Relaxed structures from a DFT study of interstitial Ag at the extrinsic stacking fault on (111) in Si (Fd-3m)

They can include metastable forms, forms that only their symmetry keeps from distorting, and reference structures, such as a clean host or a free molecule. Many lattices were held, and may come from another functional. Learned potentials proposed many of the starting structures, and made any amorphous part.

The perfect crystal (Si), relaxed in r2SCAN with the lattice free:
{"group": "Fd-3m", "origin": 2, "cell": {"a": 5.44}, "sites": [["Si", "8a", 0.125, 0.125, 0.125]]}

A periodic cell with the fault and no guest (Si), relaxed in r2SCAN:
{"group": "P-3m1", "cell": {"a": 3.847, "c": 31.444}, "sites": [["Si", "2c", 0, 0, 0.0374], ["Si", "2c", 0, 0, 0.163], ["Si", "2c", 0, 0, 0.2379], ["Si", "2c", 0, 0, 0.4625], ["Si", "2d", "1/3", "2/3", 0.2628], ["Si", "2d", "1/3", "2/3", 0.3377], ["Si", "2d", "1/3", "2/3", 0.5624], ["Si", "2d", "1/3", "2/3", 0.6373], ["Si", "2d", "1/3", "2/3", 0.8621], ["Si", "2d", "1/3", "2/3", 0.9376]]}

A periodic cell with the fault and a point defect at one site (1 Ag and 240 Si atoms, charge +1), relaxed in r2SCAN:
241
Lattice="11.54 -6.6626 0 0 13.3252 0 0 0 31.4439" pbc="T T T"
Si 9.531 -3.281 2.294
Si 3.886 -0.021 2.299
Si 7.692 0.009 2.326
Si 11.536 -0.006 2.326
Si 9.627 3.331 2.326
Si 1.925 3.376 2.299
Si 5.858 3.382 2.294
Si 11.504 6.642 2.299
Si 3.854 6.657 2.326
Si 7.698 6.671 2.326
Si 1.924 9.894 2.294
Si 5.762 9.994 2.326
Si 11.43 -4.375 3.076
Si 5.788 -1.119 3.13
Si 9.609 -1.089 3.128
Si 7.717 2.219 3.128
Si 11.528 2.203 3.128
Si 3.959 2.286 3.077
Si 9.602 5.544 3.13
Si 1.925 5.572 3.131
Si 5.781 5.573 3.128
Si 3.861 8.866 3.128
Si 7.672 8.882 3.128
Si 1.926 12.086 3.076
Ag 1.922 1.109 3.917
Si 7.688 -4.438 5.484
Si 11.501 -4.417 5.514
Si 5.776 -1.112 5.484
Si 9.612 -1.106 5.484
Si 3.888 2.245 5.514
Si 7.701 2.225 5.484
Si 1.925 5.559 5.484
Si 5.777 5.557 5.484
Si 9.614 5.551 5.483
Si 0.001 8.877 5.484
Si 3.849 8.877 5.484
Si 1.925 12.169 5.514
Si 3.867 -2.232 6.281
Si 7.697 -2.221 6.276
Si 5.792 1.101 6.28
Si 9.618 1.111 6.275
Si 7.693 4.442 6.276
Si 11.523 4.431 6.28
Si 0 4.466 6.281
Si 3.849 4.465 6.28
Si 1.925 7.776 6.276
Si 5.772 7.774 6.275
Si 9.598 7.764 6.28
Si 1.925 1.112 6.41
Si 9.612 -5.55 8.635
Si 7.694 -2.22 8.631
Si 11.537 -2.215 8.636
Si 5.777 1.113 8.635
Si 9.618 1.111 8.63
Si 3.852 4.447 8.635
Si 7.696 4.443 8.631
Si 1.925 7.773 8.631
Si 5.771 7.774 8.63
Si -0.001 11.099 8.635
Si 3.85 11.099 8.635
Si 1.925 1.111 8.739
Si 5.774 -3.333 9.418
Si 9.616 -3.329 9.417
Si 3.868 -0.011 9.434
Si 7.698 -0.001 9.418
Si 5.774 3.334 9.417
Si 9.615 3.33 9.418
Si 1.925 3.355 9.434
Si 0.001 6.667 9.418
Si 3.849 6.667 9.418
Si 7.692 6.662 9.418
Si 11.522 6.652 9.434
Si 1.925 9.992 9.417
Si 5.772 -3.332 11.771
Si 9.617 -3.33 11.769
Si 3.854 -0.003 11.783
Si 7.696 0 11.77
Si 1.924 3.339 11.783
Si 5.772 3.332 11.769
Si 9.616 3.331 11.77
Si 0.001 6.665 11.771
Si 3.848 6.664 11.77
Si 7.693 6.662 11.77
Si 11.535 6.66 11.783
Si 1.924 9.993 11.769
Si 7.695 -4.442 12.556
Si 1.924 -1.112 12.557
Si 5.777 -1.113 12.562
Si 9.619 -1.11 12.556
Si -0.001 2.222 12.557
Si 3.85 2.222 12.557
Si 7.694 2.22 12.556
Si 9.612 5.549 12.562
Si 1.925 5.559 12.562
Si 5.77 5.553 12.556
Si 0.001 8.885 12.556
Si 3.849 8.885 12.556
Si 7.695 -4.442 14.928
Si 1.924 -1.111 14.929
Si 5.773 -1.112 14.933
Si 9.618 -1.11 14.928
Si 0.001 2.221 14.929
Si 3.848 2.221 14.929
Si 7.694 2.22 14.928
Si 1.925 5.555 14.933
Si 5.771 5.552 14.928
Si 9.616 5.551 14.933
Si 0.001 8.884 14.928
Si 3.848 8.884 14.928
Si 5.771 -3.332 15.714
Si 9.617 -3.331 15.713
Si 0 0 15.713
Si 3.848 0 15.713
Si 7.696 0 15.714
Si 1.924 3.332 15.713
Si 5.771 3.332 15.713
Si 9.617 3.33 15.714
Si 0 6.664 15.714
Si 3.849 6.664 15.714
Si 7.693 6.663 15.714
Si 1.924 9.994 15.713
Si 5.771 -3.332 18.064
Si 9.618 -3.331 18.063
Si 0.001 0 18.063
Si 3.848 0 18.062
Si 7.695 0 18.064
Si 1.925 3.331 18.063
Si 5.772 3.331 18.063
Si 9.618 3.331 18.064
Si 0.001 6.663 18.064
Si 3.848 6.663 18.064
Si 7.694 6.663 18.064
Si 1.925 9.993 18.063
Si 9.618 -5.552 18.847
Si 3.848 -2.221 18.847
Si 7.695 -2.221 18.847
Si 1.925 1.11 18.846
Si 5.771 1.11 18.846
Si 9.618 1.11 18.848
Si 0.001 4.441 18.847
Si 3.848 4.441 18.846
Si 7.694 4.441 18.847
Si 1.924 7.773 18.847
Si 5.771 7.773 18.848
Si 0.001 11.104 18.847
Si 9.618 -5.552 21.219
Si 3.848 -2.221 21.219
Si 7.695 -2.221 21.219
Si 1.925 1.11 21.217
Si 5.771 1.11 21.219
Si 9.618 1.11 21.22
Si 0.001 4.441 21.219
Si 3.848 4.441 21.219
Si 7.694 4.441 21.219
Si 1.925 7.773 21.219
Si 5.771 7.773 21.22
Si 0.001 11.104 21.219
Si 5.771 -3.331 22.004
Si 9.618 -3.332 22.004
Si 0.002 0 22.003
Si 3.848 0 22.003
Si 7.695 0 22.004
Si 1.925 3.33 22.003
Si 5.771 3.331 22.004
Si 9.618 3.331 22.004
Si 0.001 6.662 22.004
Si 3.848 6.662 22.004
Si 7.695 6.662 22.004
Si 1.925 9.994 22.004
Si 5.77 -3.332 24.355
Si 9.617 -3.332 24.356
Si 0.002 0 24.354
Si 3.847 0 24.354
Si 7.694 0 24.355
Si 1.924 3.33 24.354
Si 5.771 3.331 24.356
Si 9.618 3.331 24.355
Si 0.001 6.662 24.355
Si 3.848 6.662 24.355
Si 7.695 6.663 24.355
Si 1.924 9.993 24.356
Si 7.694 -4.442 25.136
Si 1.924 -1.111 25.136
Si 5.77 -1.11 25.134
Si 9.617 -1.11 25.136
Si 0.001 2.22 25.136
Si 3.848 2.221 25.136
Si 7.695 2.221 25.136
Si 1.924 5.55 25.134
Si 5.772 5.552 25.136
Si 9.619 5.553 25.134
Si 0.001 8.882 25.136
Si 3.848 8.882 25.136
Si 7.692 -4.441 27.489
Si 1.924 -1.112 27.49
Si 5.768 -1.109 27.486
Si 9.616 -1.109 27.489
Si 0 2.221 27.49
Si 3.849 2.221 27.49
Si 7.696 2.222 27.489
Si 1.924 5.549 27.486
Si 5.773 5.554 27.489
Si 9.62 5.553 27.486
Si 0.001 8.881 27.489
Si 3.848 8.881 27.489
Si 9.616 -5.551 28.269
Si 3.848 -2.223 28.27
Si 7.69 -2.219 28.267
Si 1.924 1.11 28.269
Si 5.773 1.111 28.269
Si 9.618 1.11 28.274
Si -0.001 4.443 28.269
Si 3.849 4.443 28.269
Si 7.698 4.444 28.266
Si 1.924 7.768 28.267
Si 5.771 7.773 28.274
Si 0.001 11.102 28.269
Si 7.685 -2.215 30.619
Si 11.538 -2.216 30.623
Si 1.925 1.111 30.624
Si 5.777 1.111 30.623
Si 9.618 1.111 30.629
Si 3.851 4.447 30.623
Si 7.705 4.448 30.618
Si 11.539 4.437 30.623
Si 1.925 7.762 30.619
Si 5.771 7.773 30.629
Si 9.612 7.774 30.623
Si 3.851 11.1 30.623
Si 5.771 -3.332 31.415
Si 9.608 -3.325 31.39
Si 0 0 31.394
Si 3.85 0 31.394
Si 7.696 0.001 31.415
Si 1.925 3.334 31.394
Si 5.781 3.337 31.39
Si 9.618 3.33 31.415
Si 0 6.664 31.415
Si 3.849 6.664 31.415
Si 7.694 6.664 31.415
Si 1.925 9.983 31.39

A periodic cell with the fault and a point defect at one site (1 Ag and 240 Si atoms, charge +1), relaxed in r2SCAN:
241
Lattice="11.54 -6.6626 0 0 13.3252 0 0 0 31.4439" pbc="T T T"
Ag 1.92 -1.108 0.778
Si 5.775 -3.33 2.344
Si 9.61 -3.325 2.342
Si 7.699 0.006 2.343
Si 11.538 -0.004 2.343
Si 1.921 3.339 2.343
Si 5.775 3.339 2.344
Si 9.611 3.331 2.342
Si 3.846 6.659 2.344
Si 7.686 6.668 2.343
Si 11.498 -6.637 2.373
Si 3.886 0.027 2.374
Si 1.923 9.95 2.374
Si 7.695 -4.44 3.135
Si 11.538 -4.417 3.14
Si 5.789 -1.117 3.14
Si 9.616 -1.108 3.133
Si 3.847 2.247 3.14
Si 7.691 2.223 3.134
Si 11.52 2.212 3.139
Si 9.596 5.544 3.139
Si 1.923 5.557 3.135
Si 5.769 5.556 3.135
Si 3.866 8.875 3.14
Si 1.923 -1.108 3.271
Si 7.693 -4.437 5.49
Si 11.536 -4.433 5.495
Si 5.775 -1.105 5.495
Si 9.617 -1.107 5.489
Si 3.85 2.229 5.495
Si 7.694 2.225 5.489
Si 11.538 2.218 5.494
Si 1.923 5.554 5.49
Si 5.77 5.556 5.49
Si 9.61 5.557 5.494
Si 3.849 8.881 5.495
Si 1.923 -1.107 5.6
Si 9.615 -5.548 6.276
Si 3.866 -2.229 6.295
Si 7.697 -2.218 6.278
Si 1.923 1.137 6.295
Si 5.772 1.116 6.276
Si 9.613 1.111 6.278
Si 0 4.449 6.278
Si 3.848 4.449 6.278
Si 7.69 4.444 6.278
Si 11.52 4.433 6.294
Si 1.924 7.774 6.276
Si 5.774 7.776 6.278
Si 9.617 -5.547 8.631
Si 3.853 -2.221 8.647
Si 7.695 -2.218 8.632
Si 1.924 1.121 8.646
Si 5.771 1.115 8.631
Si 9.616 1.113 8.632
Si 0.001 4.447 8.632
Si 3.848 4.446 8.632
Si 7.693 4.446 8.632
Si 11.535 4.442 8.645
Si 1.925 7.775 8.631
Si 5.772 7.776 8.632
Si 5.777 -3.331 9.42
Si 9.619 -3.327 9.414
Si -0.001 0.005 9.415
Si 3.85 0.005 9.416
Si 7.694 0.003 9.414
Si 1.924 3.342 9.42
Si 5.771 3.335 9.414
Si 9.612 3.332 9.42
Si 0.001 6.668 9.414
Si 3.849 6.667 9.414
Si 7.696 6.666 9.414
Si 1.924 9.995 9.416
Si 5.774 -3.329 11.77
Si 9.619 -3.328 11.766
Si 0.001 0.005 11.767
Si 3.849 0.004 11.767
Si 7.695 0.003 11.766
Si 1.925 3.338 11.77
Si 5.772 3.335 11.766
Si 9.616 3.334 11.769
Si 0.002 6.667 11.766
Si 3.848 6.666 11.766
Si 7.695 6.666 11.766
Si 1.925 9.997 11.767
Si 1.925 -1.107 12.55
Si 7.697 -4.439 12.553
Si 5.773 -1.107 12.551
Si 9.619 -1.106 12.55
Si 0.002 2.226 12.551
Si 3.849 2.225 12.551
Si 7.694 2.224 12.552
Si 1.925 5.558 12.553
Si 5.772 5.556 12.551
Si 9.618 5.556 12.551
Si 0.001 8.887 12.551
Si 3.849 8.887 12.552
Si 7.697 -4.438 14.924
Si 1.926 -1.107 14.922
Si 5.773 -1.107 14.923
Si 9.619 -1.107 14.922
Si 0.003 2.225 14.923
Si 3.849 2.224 14.923
Si 7.695 2.224 14.924
Si 1.926 5.556 14.924
Si 5.773 5.556 14.923
Si 9.619 5.556 14.923
Si 0.003 8.887 14.923
Si 3.849 8.887 14.923
Si 5.772 -3.328 15.707
Si 9.619 -3.327 15.707
Si 0.002 0.003 15.707
Si 3.849 0.003 15.707
Si 7.696 0.004 15.707
Si 1.926 3.335 15.707
Si 5.772 3.335 15.708
Si 9.619 3.335 15.706
Si 0.002 6.666 15.707
Si 3.849 6.666 15.708
Si 7.696 6.666 15.708
Si 1.926 9.997 15.706
Si 5.773 -3.328 18.057
Si 9.619 -3.328 18.057
Si 0.002 0.003 18.056
Si 3.849 0.003 18.056
Si 7.696 0.003 18.057
Si 1.926 3.334 18.057
Si 5.772 3.335 18.058
Si 9.619 3.335 18.056
Si 0.003 6.666 18.057
Si 3.85 6.666 18.057
Si 7.696 6.666 18.057
Si 1.926 9.997 18.056
Si 9.619 -5.549 18.841
Si 3.849 -2.218 18.84
Si 7.696 -2.217 18.84
Si 1.925 1.113 18.84
Si 5.772 1.113 18.841
Si 9.619 1.114 18.84
Si 0.002 4.445 18.84
Si 3.848 4.445 18.841
Si 7.695 4.445 18.841
Si 1.926 7.776 18.841
Si 5.772 7.776 18.841
Si 0.002 11.107 18.84
Si 9.618 -5.55 21.213
Si 3.847 -2.217 21.212
Si 7.695 -2.218 21.212
Si 1.924 1.112 21.212
Si 5.771 1.114 21.213
Si 9.619 1.113 21.212
Si 0.001 4.444 21.212
Si 3.848 4.445 21.213
Si 7.695 4.445 21.212
Si 1.925 7.776 21.213
Si 5.771 7.776 21.213
Si 0.002 11.107 21.211
Si 5.77 -3.327 21.995
Si 9.618 -3.328 21.997
Si 0.001 0.002 21.998
Si 3.848 0.003 21.998
Si 7.695 0.003 21.997
Si 1.925 3.333 21.995
Si 5.772 3.335 21.998
Si 9.619 3.334 21.995
Si 0.001 6.664 21.997
Si 3.848 6.665 21.998
Si 7.694 6.666 21.997
Si 1.925 9.997 21.998
Si 5.767 -3.327 24.346
Si 9.615 -3.328 24.349
Si -0.001 0.003 24.35
Si 7.696 0.003 24.349
Si 1.924 3.331 24.346
Si 5.772 3.335 24.35
Si 9.62 3.335 24.346
Si 0 6.662 24.349
Si 3.847 6.664 24.349
Si 7.692 6.666 24.349
Si 1.923 9.996 24.35
Si 3.848 0.004 24.35
Si 7.689 -4.437 25.126
Si 11.538 -4.439 25.129
Si 1.924 -1.108 25.129
Si 5.772 -1.106 25.129
Si 9.617 -1.108 25.134
Si 3.849 2.225 25.13
Si 7.698 2.226 25.126
Si 1.924 5.55 25.127
Si 5.77 5.555 25.134
Si 9.615 5.556 25.129
Si 0 8.883 25.129
Si 3.847 8.885 25.13
Si 7.682 -4.434 27.478
Si 11.536 -4.435 27.483
Si 1.923 -1.108 27.484
Si 5.775 -1.107 27.483
Si 9.616 -1.108 27.488
Si 3.85 2.228 27.484
Si 7.703 2.229 27.478
Si 11.537 2.219 27.483
Si 1.923 5.543 27.478
Si 5.769 5.555 27.489
Si 9.611 5.554 27.483
Si 3.848 8.882 27.483
Si 9.606 -5.544 28.25
Si 3.848 -2.219 28.255
Si 7.694 -2.218 28.274
Si 11.538 -2.218 28.274
Si 1.923 1.115 28.255
Si 5.78 1.119 28.251
Si 9.617 1.112 28.273
Si 3.847 4.445 28.275
Si 7.691 4.445 28.274
Si 11.538 4.444 28.254
Si 1.923 7.764 28.251
Si 5.769 7.775 28.275
Si 9.528 -5.5 30.598
Si 3.884 -2.24 30.604
Si 7.689 -2.209 30.629
Si 11.534 -2.226 30.63
Si 9.624 1.111 30.629
Si 1.922 1.157 30.604
Si 5.855 1.163 30.599
Si 3.851 4.439 30.63
Si 11.502 4.422 30.604
Si 7.695 4.452 30.63
Si 1.922 7.675 30.598
Si 5.76 7.775 30.63
Si 11.427 -6.595 31.379
Si 5.786 -3.337 31.435
Si 9.607 -3.309 31.431
Si 7.715 0.001 31.431
Si 11.525 -0.016 31.431
Si 3.958 0.066 31.381
Si 9.599 3.324 31.433
Si 1.923 3.354 31.434
Si 5.778 3.355 31.432
Si 3.859 6.648 31.432
Si 7.669 6.663 31.431
Si 1.924 9.867 31.38

A periodic cell with the fault and a point defect at one site (1 Ag and 240 Si atoms, charge +1), relaxed in r2SCAN:
241
Lattice="11.54 -6.6626 0 0 13.3252 0 0 0 31.4439" pbc="T T T"
Si 5.773 -3.331 2.338
Si 9.62 -3.331 2.338
Si 0.003 0.001 2.338
Si 3.849 0.001 2.338
Si 7.696 0 2.338
Si 1.926 3.332 2.338
Si 5.772 3.331 2.338
Si 9.619 3.332 2.338
Si 0.003 6.663 2.338
Si 3.849 6.663 2.338
Si 7.696 6.663 2.338
Si 1.926 9.996 2.338
Si 7.697 -4.441 3.118
Si 1.926 -1.109 3.12
Si 5.773 -1.11 3.119
Si 9.62 -1.11 3.118
Si 0.003 2.221 3.12
Si 3.849 2.221 3.12
Si 7.696 2.222 3.118
Si 1.926 5.553 3.119
Si 5.773 5.552 3.118
Si 9.62 5.553 3.119
Si 0.003 8.884 3.118
Si 3.849 8.884 3.118
Si 7.696 -4.441 5.471
Si 1.925 -1.109 5.474
Si 5.771 -1.109 5.472
Si 9.618 -1.11 5.471
Si 0.002 2.221 5.474
Si 3.848 2.222 5.474
Si 7.695 2.222 5.471
Si 1.925 5.553 5.473
Si 5.772 5.553 5.471
Si 9.619 5.553 5.473
Si 0.002 8.885 5.471
Si 3.848 8.885 5.471
Si 9.619 1.111 6.249
Si 5.772 7.774 6.249
Si 9.618 -5.551 6.254
Si 3.849 -2.22 6.254
Si 7.695 -2.22 6.253
Si 1.925 1.111 6.258
Si 5.772 1.111 6.254
Si 0.002 4.443 6.254
Si 3.849 4.443 6.254
Si 7.695 4.443 6.253
Si 1.925 7.774 6.253
Si 0.002 11.105 6.254
Si 9.616 -5.551 8.608
Si 3.847 -2.221 8.608
Si 7.694 -2.22 8.606
Si 1.924 1.111 8.613
Si 5.772 1.112 8.608
Si 9.617 1.111 8.601
Si -0.001 4.443 8.608
Si 3.848 4.443 8.608
Si 7.694 4.443 8.606
Si 1.924 7.774 8.606
Si 5.771 7.774 8.6
Si 0 11.104 8.608
Si 5.772 -3.333 9.385
Si 9.616 -3.33 9.389
Si 3.85 -0.001 9.389
Si 7.697 0.002 9.385
Si 1.924 3.335 9.39
Si 5.772 3.333 9.389
Si 9.617 3.33 9.386
Si -0.001 6.666 9.385
Si 3.85 6.666 9.385
Si 7.691 6.664 9.385
Si 11.538 6.662 9.389
Si 1.924 9.993 9.389
Si 9.612 -3.329 11.741
Si 3.85 -0.002 11.742
Si 7.701 0.002 11.737
Si 11.534 0.007 11.737
Si 1.923 3.337 11.743
Si 5.773 3.334 11.741
Si 9.613 3.324 11.737
Si 3.852 6.669 11.737
Si 7.685 6.665 11.737
Si 11.535 6.661 11.742
Si 1.923 9.991 11.742
Si 5.772 9.987 11.737
Si 7.694 -4.444 12.534
Si 1.923 -1.11 12.515
Si 5.781 -1.117 12.51
Si 9.619 -1.11 12.534
Si -0.001 2.222 12.515
Si 3.847 2.222 12.515
Si 7.692 2.219 12.534
Si 11.538 2.224 12.534
Si 9.605 5.546 12.511
Si 1.923 5.567 12.51
Si 5.767 5.553 12.534
Si 3.848 8.887 12.534
Si 11.5 -4.418 14.883
Si 5.856 -1.16 14.876
Si 9.624 -1.108 14.907
Si 3.884 2.243 14.883
Si 7.69 2.213 14.908
Si 11.533 2.227 14.908
Si 9.53 5.503 14.876
Si 5.761 5.555 14.908
Si 1.923 5.653 14.876
Si 3.851 8.891 14.908
Si 7.694 8.875 14.908
Si 1.923 12.171 14.883
Si 9.597 -3.321 15.714
Si 3.958 -0.065 15.662
Si 7.715 0.003 15.712
Si 11.526 0.018 15.712
Si 5.786 3.342 15.714
Si 9.607 3.311 15.712
Si 1.922 3.462 15.663
Si 11.427 6.6 15.663
Si 3.86 6.681 15.712
Si 7.67 6.665 15.712
Si 1.922 9.974 15.714
Si 5.778 9.974 15.712
Ag 1.924 1.113 16.506
Si 5.775 -3.335 18.064
Si 9.612 -3.329 18.063
Si 3.886 -0.023 18.095
Si 7.7 -0.004 18.064
Si 5.773 3.334 18.064
Si 9.61 3.327 18.064
Si 1.923 3.379 18.096
Si 11.499 6.641 18.095
Si -0.001 6.671 18.064
Si 3.846 6.671 18.064
Si 7.686 6.659 18.064
Si 1.923 9.99 18.063
Si 7.691 -2.221 18.858
Si 11.52 -2.207 18.863
Si 5.79 1.12 18.862
Si 9.616 1.111 18.856
Si 7.693 4.442 18.858
Si 11.537 4.42 18.862
Si 3.864 4.455 18.863
Si 1.922 7.772 18.858
Si 5.769 7.773 18.856
Si 9.595 7.782 18.863
Si 3.848 11.082 18.862
Si 1.923 1.112 18.998
Si 9.61 -5.548 21.236
Si 7.691 -2.22 21.231
Si 11.532 -2.218 21.236
Si 5.776 1.115 21.235
Si 9.616 1.11 21.231
Si 3.854 4.445 21.236
Si 7.695 4.442 21.231
Si 1.923 7.771 21.231
Si 5.77 7.773 21.231
Si 0.001 11.097 21.235
Si 3.845 11.096 21.235
Si 1.923 1.11 21.346
Si 5.771 -3.333 22.022
Si 9.612 -3.329 22.025
Si 3.867 -0.012 22.037
Si 7.696 -0.001 22.022
Si 5.774 3.333 22.025
Si 9.615 3.329 22.022
Si 1.923 3.355 22.037
Si -0.001 6.665 22.022
Si 3.847 6.665 22.022
Si 7.691 6.662 22.022
Si 11.52 6.651 22.037
Si 1.923 9.989 22.025
Si 5.771 -3.333 24.375
Si 9.615 -3.332 24.377
Si 3.854 -0.005 24.387
Si 7.695 -0.001 24.375
Si 1.924 3.338 24.387
Si 5.772 3.331 24.377
Si 9.617 3.33 24.375
Si 0 6.663 24.375
Si 3.848 6.663 24.375
Si 7.693 6.661 24.375
Si 11.534 6.658 24.387
Si 1.924 9.991 24.376
Si 5.777 -1.115 25.163
Si 9.618 -1.111 25.157
Si -0.001 2.221 25.157
Si 3.849 2.221 25.157
Si 7.694 2.219 25.157
Si 9.611 5.548 25.163
Si 1.924 5.558 25.163
Si 5.77 5.552 25.157
Si 0 8.883 25.157
Si 3.848 8.883 25.157
Si 7.693 8.882 25.157
Si 1.924 12.212 25.157
Si 7.695 -4.443 27.511
Si 1.925 -1.111 27.511
Si 5.774 -1.112 27.515
Si 9.619 -1.111 27.511
Si 0.001 2.22 27.511
Si 3.849 2.22 27.511
Si 7.695 2.22 27.511
Si 1.925 5.554 27.515
Si 5.772 5.552 27.511
Si 9.616 5.55 27.515
Si 0.001 8.883 27.511
Si 3.849 8.883 27.511
Si 9.618 -5.553 28.293
Si 3.849 -2.222 28.293
Si 7.697 -2.223 28.295
Si 1.925 1.11 28.292
Si 5.772 1.11 28.293
Si 9.618 1.11 28.293
Si 0.002 4.442 28.293
Si 3.848 4.442 28.293
Si 7.693 4.44 28.295
Si 1.925 7.775 28.295
Si 5.772 7.772 28.293
Si 0.001 11.103 28.293
Si 9.619 -5.552 30.646
Si 3.849 -2.221 30.646
Si 7.697 -2.221 30.648
Si 1.926 1.111 30.646
Si 5.773 1.11 30.646
Si 9.619 1.11 30.647
Si 0.003 4.442 30.646
Si 3.849 4.442 30.646
Si 7.695 4.441 30.648
Si 1.926 7.774 30.648
Si 5.773 7.773 30.647
Si 0.003 11.105 30.646
Si 5.773 -3.331 31.428
Si 9.62 -3.332 31.429
Si 0.003 0 31.428
Si 3.849 0 31.428
Si 7.696 0 31.428
Si 1.926 3.331 31.428
Si 5.772 3.331 31.429
Si 9.619 3.331 31.428
Si 0.003 6.663 31.428
Si 3.849 6.663 31.428
Si 7.696 6.662 31.428
Si 1.926 9.995 31.429
